Relaxed structures from a DFT study of atomic C adsorbed on Si-terminated NiSi2(111)

They can include metastable forms and reference structures, such as a clean host or a free molecule. Learned potentials proposed many of the starting structures, and made any amorphous part.

A slab (CNi36Si72), relaxed in rev-vdW-DF2 with the first 54 atoms held:
109
Lattice="11.5344 0 0 -5.7672 9.9891 0 0 0 25" pbc="T T F"
Si 0 2.22 6
Si 3.845 2.22 6
Si 7.69 2.22 6
Si -1.922 5.55 6
Si 1.922 5.55 6
Si 5.767 5.55 6
Si -3.845 8.879 6
Si 0 8.879 6
Si 3.845 8.879 6
Ni 1.922 1.11 6.785
Ni 5.767 1.11 6.785
Ni 9.612 1.11 6.785
Ni 0 4.44 6.785
Ni 3.845 4.44 6.785
Ni 7.69 4.44 6.785
Ni -1.922 7.769 6.785
Ni 1.922 7.769 6.785
Ni 5.767 7.769 6.785
Si 0 0 7.57
Si 3.845 0 7.57
Si 7.69 0 7.57
Si -1.922 3.33 7.57
Si 1.922 3.33 7.57
Si 5.767 3.33 7.57
Si -3.845 6.659 7.57
Si 0 6.659 7.57
Si 3.845 6.659 7.57
Si 1.922 1.11 9.139
Si 5.767 1.11 9.139
Si 9.612 1.11 9.139
Si 0 4.44 9.139
Si 3.845 4.44 9.139
Si 7.69 4.44 9.139
Si -1.922 7.769 9.139
Si 1.922 7.769 9.139
Si 5.767 7.769 9.139
Ni 0 0 9.924
Ni 3.845 0 9.924
Ni 7.69 0 9.924
Ni -1.922 3.33 9.924
Ni 1.922 3.33 9.924
Ni 5.767 3.33 9.924
Ni -3.845 6.659 9.924
Ni 0 6.659 9.924
Ni 3.845 6.659 9.924
Si 0 2.22 10.709
Si 3.845 2.22 10.709
Si 7.69 2.22 10.709
Si -1.922 5.55 10.709
Si 1.922 5.55 10.709
Si 5.767 5.55 10.709
Si -3.845 8.879 10.709
Si 0 8.879 10.709
Si 3.845 8.879 10.709
Si 0.057 0.003 12.275
Si 3.841 0.002 12.273
Si 7.716 0.007 12.27
Si -1.895 3.314 12.285
Si 1.948 3.279 12.275
Si 5.797 3.314 12.287
Si -3.817 6.641 12.287
Si 0.007 6.633 12.27
Si 3.893 6.631 12.271
Ni 1.951 5.47 13.002
Ni -0.029 8.896 13.003
Ni 3.928 8.895 13.002
Ni 0.018 2.209 13.114
Ni 3.884 2.208 13.112
Ni 7.72 2.208 13.071
Ni -1.898 5.529 13.071
Ni 5.803 5.529 13.069
Ni -3.815 8.851 13.112
Si 1.949 7.754 13.539
Si 1.95 1.094 13.905
Si 5.808 1.089 13.917
Si 9.633 1.088 13.918
Si 0.029 4.433 13.918
Si 3.878 4.434 13.912
Si 7.721 4.421 13.895
Si -1.884 7.744 13.917
Si 5.789 7.743 13.912
Si 1.967 5.489 15.379
Si 0.016 8.87 15.381
Si 3.919 8.871 15.379
Si 0.027 2.204 15.517
Si 3.904 2.202 15.516
Si 7.737 2.195 15.479
Si -1.877 5.521 15.479
Si 5.813 5.523 15.481
Si -3.8 8.836 15.516
Ni 1.967 7.744 15.665
Ni 5.848 1.047 16.249
Ni 1.968 1.084 16.206
Ni 7.735 4.413 16.178
Ni 3.875 4.461 16.247
Ni -1.827 7.731 16.249
Ni 5.764 7.733 16.246
Ni 9.623 1.044 16.251
Ni 0.063 4.463 16.251
Si -1.881 3.306 16.941
Si 5.812 3.307 16.938
Si -3.802 6.632 16.938
Si 1.967 3.326 16.951
Si -5.742 9.953 16.951
Si -1.861 9.954 16.95
Si 0.344 6.808 17.101
Si 3.585 6.809 17.097
Si 1.965 9.616 17.101
C 1.962 7.746 17.696

A slab (CNi36Si72), relaxed in rev-vdW-DF2 with the first 54 atoms held:
109
Lattice="11.5344 0 0 -5.7672 9.9891 0 0 0 25" pbc="T T F"
Si 0 2.22 6
Si 3.845 2.22 6
Si 7.69 2.22 6
Si -1.922 5.55 6
Si 1.922 5.55 6
Si 5.767 5.55 6
Si -3.845 8.879 6
Si 0 8.879 6
Si 3.845 8.879 6
Ni 1.922 1.11 6.785
Ni 5.767 1.11 6.785
Ni 9.612 1.11 6.785
Ni 0 4.44 6.785
Ni 3.845 4.44 6.785
Ni 7.69 4.44 6.785
Ni -1.922 7.769 6.785
Ni 1.922 7.769 6.785
Ni 5.767 7.769 6.785
Si 0 0 7.57
Si 3.845 0 7.57
Si 7.69 0 7.57
Si -1.922 3.33 7.57
Si 1.922 3.33 7.57
Si 5.767 3.33 7.57
Si -3.845 6.659 7.57
Si 0 6.659 7.57
Si 3.845 6.659 7.57
Si 1.922 1.11 9.139
Si 5.767 1.11 9.139
Si 9.612 1.11 9.139
Si 0 4.44 9.139
Si 3.845 4.44 9.139
Si 7.69 4.44 9.139
Si -1.922 7.769 9.139
Si 1.922 7.769 9.139
Si 5.767 7.769 9.139
Ni 0 0 9.924
Ni 3.845 0 9.924
Ni 7.69 0 9.924
Ni -1.922 3.33 9.924
Ni 1.922 3.33 9.924
Ni 5.767 3.33 9.924
Ni -3.845 6.659 9.924
Ni 0 6.659 9.924
Ni 3.845 6.659 9.924
Si 0 2.22 10.709
Si 3.845 2.22 10.709
Si 7.69 2.22 10.709
Si -1.922 5.55 10.709
Si 1.922 5.55 10.709
Si 5.767 5.55 10.709
Si -3.845 8.879 10.709
Si 0 8.879 10.709
Si 3.845 8.879 10.709
Si -1.899 3.306 12.288
Si 1.956 3.321 12.273
Si 5.788 3.307 12.274
Si -3.823 6.639 12.288
Si 0.01 6.633 12.296
Si 3.868 6.67 12.266
Si -5.726 9.98 12.264
Si -1.887 9.972 12.271
Si 1.97 9.951 12.267
Ni 0.039 2.2 13.045
Ni 7.715 2.162 13.028
Ni 5.761 5.542 13.026
Ni -3.814 8.866 13.047
Ni 3.872 2.198 13.066
Ni -1.915 5.516 13.12
Ni 1.959 5.548 13.051
Ni 0.044 8.856 13.053
Ni 3.917 8.882 13.115
Si 0.048 4.413 13.845
Si 7.671 4.391 13.771
Si -1.888 7.764 13.847
Si 1.949 1.082 13.866
Si 5.803 1.077 13.854
Si 9.655 1.118 13.912
Si 3.871 4.427 13.852
Si 5.83 7.739 13.916
Si 1.976 7.764 13.851
Si 7.736 2.145 15.41
Si 0.092 2.188 15.426
Si 3.897 2.193 15.433
Si 5.777 5.541 15.408
Si 1.969 5.55 15.435
Si 0.073 8.833 15.434
Si -3.777 8.886 15.424
Si 3.954 8.885 15.511
Si -1.86 5.527 15.587
Ni 7.597 4.327 16.001
Ni 0.071 4.406 16.132
Ni -1.864 7.758 16.134
Ni 2.024 7.77 16.148
Ni 5.812 1.047 16.156
Ni 1.998 1.093 16.174
Ni 9.685 1.154 16.247
Ni 3.866 4.422 16.155
Ni 5.894 7.722 16.25
Si 5.727 3.247 16.882
Si 1.962 3.308 16.895
Si 3.918 6.634 16.909
Si 0.094 6.655 16.928
Si -1.872 9.946 16.894
Si -5.684 9.978 16.942
Si 1.984 9.979 16.909
Si -1.861 3.446 17.134
Si -3.663 6.571 17.134
C 8.646 4.935 17.489
